Relaxed structures from a DFT study of one Ir atom on free-standing graphene with a divacancy whose 4 rim atoms are replaced by N and O in turn

They can include metastable forms and reference structures, such as a clean host or a free molecule. Learned potentials proposed many of the starting structures, and made any amorphous part.

A slab (C66IrN2O2, net moment 2 μB), relaxed in r2SCAN+rVV10:
71
Lattice="14.7285 0 0 -7.3642 12.7552 0 0 0 14" pbc="T T F"
Ir -0.002 0 7.011
C 9.229 0.336 7.005
C 11.72 0.264 7.01
C 4.275 0.388 7.001
C 6.747 0.358 7.002
N 1.868 0.488 7.003
C 11.769 1.713 7.004
C 4.316 1.803 6.992
C 6.775 1.77 6.995
C 9.256 1.752 7
O -0.514 1.901 7.001
C 1.891 1.855 6.993
C 10.506 2.441 7
C 3.108 2.543 6.988
C 5.55 2.488 6.989
C 8.02 2.465 6.995
C 12.94 2.506 7.001
C 0.694 2.599 6.993
C -1.808 3.907 6.998
C 3.092 3.941 6.983
C 5.545 3.9 6.985
C 8.008 3.878 6.991
C 10.473 3.865 6.998
C 0.644 3.969 6.989
C 4.322 4.619 6.982
C 6.775 4.592 6.987
C 9.236 4.581 6.995
C 11.68 4.602 6.999
C -0.6 4.651 6.994
C 1.87 4.654 6.985
C -3.067 6.025 7.001
C 4.297 6.02 6.986
C 6.756 5.998 6.99
C 9.219 5.998 6.998
C -0.622 6.051 6.997
C 1.838 6.054 6.988
C 3.065 6.735 6.989
C 5.524 6.702 6.991
C 7.984 6.704 6.997
C 10.429 6.73 7.003
C -1.858 6.758 7.002
C 0.605 6.758 6.995
C 3.039 8.137 6.997
C 5.492 8.102 7
C 7.962 8.105 7.005
C -4.318 8.154 7.007
C -1.874 8.175 7.006
C 0.587 8.164 7.001
C 4.269 8.815 7.003
C 6.718 8.787 7.007
C 9.17 8.848 7.009
C -3.112 8.891 7.009
C -0.646 8.878 7.006
C 1.817 8.856 7.002
C -5.578 10.25 7.013
C 4.253 10.213 7.011
C 6.668 10.156 7.016
C -3.144 10.314 7.01
C -0.658 10.29 7.008
C 1.811 10.267 7.007
C 5.471 10.9 7.016
O 7.876 10.854 7.018
C -4.408 11.042 7.011
C -1.895 11.004 7.009
C 0.586 10.986 7.008
C 3.046 10.952 7.01
N 5.494 12.268 7.015
C -1.867 12.42 7.005
C 0.615 12.398 7.006
C 3.086 12.367 7.009
C -4.359 12.491 7.005
